Relaxed crystal structures

La8GaSb5 (I-4), relaxed in r2SCAN+rVV10:
{"group": "I-4", "cell": {"a": 9.617, "c": 9.712}, "sites": [["La", "8g", 0.07, 0.3119, 0.9471], ["La", "8g", 0.0707, 0.1773, 0.3008], ["Ga", "2a", 0, 0, 0], ["Sb", "2c", 0, 0.5, 0.25], ["Sb", "8g", 0.1217, 0.2507, 0.6235]]}

La8PbBi5 (I-4), relaxed in r2SCAN+rVV10:
{"group": "I-4", "cell": {"a": 9.86, "c": 9.883}, "sites": [["La", "8g", 0.0702, 0.3173, 0.9462], ["La", "8g", 0.07, 0.1787, 0.3029], ["Pb", "2a", 0, 0, 0], ["Bi", "2c", 0, 0.5, 0.25], ["Bi", "8g", 0.124, 0.2504, 0.6244]]}

La8SnSb5 (I-4), relaxed in r2SCAN+rVV10:
{"group": "I-4", "cell": {"a": 9.704, "c": 9.701}, "sites": [["La", "8g", 0.0684, 0.3217, 0.9446], ["La", "8g", 0.0705, 0.1787, 0.3041], ["Sn", "2a", 0, 0, 0], ["Sb", "2c", 0, 0.5, 0.25], ["Sb", "8g", 0.1255, 0.2488, 0.6249]]}

La8GeSb5 (I-4), relaxed in r2SCAN+rVV10:
{"group": "I-4", "cell": {"a": 9.612, "c": 9.698}, "sites": [["La", "8g", 0.0701, 0.1784, 0.3006], ["La", "8g", 0.0701, 0.3074, 0.9485], ["Ge", "2a", 0, 0, 0], ["Sb", "2c", 0, 0.5, 0.25], ["Sb", "8g", 0.1203, 0.2515, 0.6236]]}

La8GeAs5 (I-4), relaxed in r2SCAN+rVV10:
{"group": "I-4", "cell": {"a": 9.205, "c": 9.192}, "sites": [["La", "8g", 0.0646, 0.32, 0.942], ["La", "8g", 0.0683, 0.1818, 0.3068], ["Ge", "2a", 0, 0, 0], ["As", "2c", 0, 0.5, 0.25], ["As", "8g", 0.1263, 0.2478, 0.6253]]}

La8CdSn5 (I-4), relaxed in r2SCAN+rVV10:
{"group": "I-4", "cell": {"a": 9.756, "c": 9.833}, "sites": [["La", "8g", 0.0708, 0.3244, 0.9478], ["La", "8g", 0.0753, 0.1819, 0.3088], ["Cd", "2a", 0, 0, 0], ["Sn", "2c", 0, 0.5, 0.25], ["Sn", "8g", 0.1259, 0.2488, 0.628]]}
